Relaxed point defects in FeTcTi2 (P4/mmm)

Each is one defect in a periodic cell, named by the atoms that it adds and removes. Nearby atoms may have rearranged, and its site needn't be the most stable one. Unless it was free, the lattice is the bulk crystal's, which may come from another functional.

One Ti vacancy (Fe16Tc16Ti31, net moment 14.9 μB), relaxed in r2SCAN:
63
Lattice="6.1393 6.1393 -6.0275 6.1393 -6.1393 -6.0275 -6.1393 -6.1393 -6.0275" pbc="T T T"
Ti 4.598 -7.678 -13.559
Ti 4.613 -4.605 -13.586
Ti 1.486 -10.694 -13.466
Fe 3.057 -6.159 -12.069
Fe 6.138 -6.135 -12.073
Fe 3.075 -3.066 -12.064
Fe 6.137 -3.067 -12.078
Fe 9.205 -3.068 -12.073
Fe 0.036 -0.027 -12.051
Ti -1.445 -10.704 -10.618
Ti 1.496 -7.763 -10.618
Ti 4.592 -7.684 -10.561
Ti 1.53 -4.623 -10.573
Ti 4.595 -4.617 -10.566
Ti 1.544 -1.523 -10.562
Ti 7.687 -1.525 -10.566
Ti 10.754 -1.522 -10.561
Ti 4.603 -1.533 -10.548
Tc 0.025 -9.234 -9.067
Tc -0.005 -6.16 -9.066
Tc 3.062 -6.159 -9.06
Tc -0.001 -3.066 -9.051
Tc 6.137 -3.067 -9.057
Tc 0.027 0.025 -9.092
Tc 3.071 -0.001 -9.059
Tc 9.229 0.008 -9.06
Tc 6.136 -6.126 -9.031
Tc 3.075 -3.074 -9.043
Tc 9.196 -3.066 -9.031
Tc 6.144 -0.005 -9.043
Ti 1.535 -7.683 -7.559
Ti 1.547 1.523 -7.561
Ti -1.551 -7.658 -7.533
Ti 4.608 -7.667 -7.532
Ti -1.545 -4.599 -7.534
Ti 1.531 -4.613 -7.545
Ti 4.599 -4.595 -7.525
Ti 4.637 -1.567 -7.496
Ti 1.54 -1.536 -7.537
Ti 7.665 -1.53 -7.525
Ti 4.606 1.53 -7.537
Ti 7.683 1.539 -7.545
Fe -3.112 -6.096 -6.02
Fe -0.003 -6.144 -6.037
Fe 3.089 -6.126 -6.041
Fe -3.043 -3.106 -6.024
Fe -0.004 -3.072 -6.036
Fe 3.022 -3.07 -6.038
Fe 3.079 -0.009 -6.04
Fe 6.14 0.048 -6.038
Fe 6.142 3.074 -6.036
Fe -4.598 -4.611 -4.614
Ti -1.546 -4.613 -4.534
Ti 1.554 -4.599 -4.545
Ti 1.536 -1.53 -4.536
Ti 4.615 -1.545 -4.547
Ti 1.535 1.535 -4.522
Ti 4.6 1.534 -4.536
Tc -3.094 -3.096 -3.064
Tc -0.004 -3.068 -3.024
Tc 3.091 -3.064 -3.038
Tc 3.061 0.009 -3.01
Ti 1.53 -1.524 -1.507

One Tc vacancy (Fe16Tc15Ti32, net moment 12.5 μB), relaxed in r2SCAN:
63
Lattice="6.1393 6.1393 -6.0275 6.1393 -6.1393 -6.0275 -6.1393 -6.1393 -6.0275" pbc="T T T"
Ti 4.63 -4.63 -16.567
Tc 3.08 -6.139 -15.069
Tc 3.081 -3.081 -15.069
Tc 6.139 -3.08 -15.069
Ti 1.541 -7.677 -13.55
Ti 1.541 -4.601 -13.55
Ti 4.63 -4.63 -13.571
Ti 4.601 -1.541 -13.55
Ti 7.677 -1.541 -13.55
Ti 1.536 -1.536 -13.549
Fe 3.081 -6.139 -12.062
Fe 3.07 -3.07 -12.055
Fe 6.139 -3.081 -12.062
Fe 0 -9.221 -12.048
Fe 0 -3.058 -12.048
Fe 3.058 0 -12.048
Fe 9.221 0 -12.048
Ti 1.538 -7.68 -10.56
Ti 1.538 -4.598 -10.56
Ti 4.604 -4.604 -10.561
Ti 4.598 -1.538 -10.56
Ti 7.68 -1.538 -10.56
Ti -1.51 -1.51 -10.539
Ti 1.51 -1.51 -10.539
Ti 1.51 1.51 -10.539
Tc -3.068 -6.139 -9.041
Tc 0 -6.139 -9.041
Tc 3.068 -6.139 -9.041
Tc -3.058 -3.058 -9.041
Tc 0 -3.06 -9.041
Tc 3.058 -3.058 -9.041
Tc 6.139 -3.068 -9.041
Tc 3.06 0 -9.041
Tc 6.139 0 -9.041
Tc 3.058 3.058 -9.041
Tc 6.139 3.068 -9.041
Ti -4.604 -4.604 -7.521
Ti -1.538 -4.598 -7.523
Ti 1.538 -4.598 -7.523
Ti 4.604 -4.604 -7.521
Ti -1.51 -1.51 -7.543
Ti 1.51 -1.51 -7.543
Ti 4.598 -1.538 -7.523
Ti 1.51 1.51 -7.543
Ti 4.598 1.538 -7.523
Ti 4.604 4.604 -7.521
Fe 0 -6.139 -6.027
Fe -3.07 -3.07 -6.027
Fe 0 -3.058 -6.034
Fe 3.07 -3.07 -6.027
Fe 0 0 -5.993
Fe 3.058 0 -6.034
Fe 6.139 0 -6.027
Fe 3.07 3.07 -6.027
Ti -1.541 -4.601 -4.532
Ti 1.541 -4.601 -4.532
Ti -1.536 -1.536 -4.534
Ti 1.536 -1.536 -4.534
Ti 4.601 -1.541 -4.532
Ti 1.536 1.536 -4.534
Ti 4.601 1.541 -4.532
Tc 0 0 -3.014
Fe 0 0 -0.034

One Fe vacancy (Fe15Tc16Ti32, net moment 11 μB), relaxed in r2SCAN:
63
Lattice="6.1393 6.1393 -6.0275 6.1393 -6.1393 -6.0275 -6.1393 -6.1393 -6.0275" pbc="T T T"
Ti 1.534 -7.677 -13.553
Ti 1.534 -4.602 -13.553
Ti 4.6 -4.6 -13.561
Ti 4.602 -1.534 -13.553
Ti 7.677 -1.534 -13.553
Ti 1.519 -1.519 -13.528
Fe 3.075 -6.139 -12.055
Fe 3.059 -3.059 -12.055
Fe 6.139 -3.075 -12.055
Ti 1.534 -7.677 -10.557
Ti 1.534 -4.602 -10.557
Ti 1.519 -1.519 -10.582
Ti 4.602 -1.534 -10.557
Ti 7.677 -1.534 -10.557
Ti 4.6 -4.6 -10.548
Tc 0 -9.218 -9.054
Tc 0 -3.061 -9.054
Tc 3.061 0 -9.054
Tc 9.218 0 -9.054
Tc -3.078 -6.139 -9.029
Tc 0 -6.139 -9.041
Tc 3.078 -6.139 -9.029
Tc 3.07 -3.07 -9.041
Tc 6.139 -3.078 -9.029
Tc 0 0 -9.034
Tc 6.139 0 -9.041
Tc 6.139 3.078 -9.029
Ti -4.62 -4.62 -7.5
Ti -1.538 -4.605 -7.525
Ti 1.538 -4.605 -7.525
Ti 4.62 -4.62 -7.5
Ti -1.54 -1.54 -7.534
Ti 1.54 -1.54 -7.534
Ti 4.605 -1.538 -7.525
Ti 1.54 1.54 -7.534
Ti 4.605 1.538 -7.525
Ti 4.62 4.62 -7.5
Fe -3.014 -6.139 -6.027
Fe 0 -6.139 -6.027
Fe 3.014 -6.139 -6.027
Fe -3.08 -3.08 -6.027
Fe 0 -3.065 -6.027
Fe 3.08 -3.08 -6.027
Fe 6.139 -3.014 -6.027
Fe 0 0 -6.027
Fe 3.065 0 -6.027
Fe 6.139 0 -6.027
Fe 6.139 3.014 -6.027
Fe 3.08 3.08 -6.027
Ti -4.62 -4.62 -4.555
Ti 4.62 -4.62 -4.555
Ti 4.62 4.62 -4.555
Ti -1.538 -4.605 -4.53
Ti 1.538 -4.605 -4.53
Ti -1.54 -1.54 -4.521
Ti 1.54 -1.54 -4.521
Ti 4.605 -1.538 -4.53
Ti 1.54 1.54 -4.521
Ti 4.605 1.538 -4.53
Tc -3.07 -3.07 -3.014
Tc 3.07 -3.07 -3.014
Tc 0 0 -3.021
Tc 3.07 3.07 -3.014
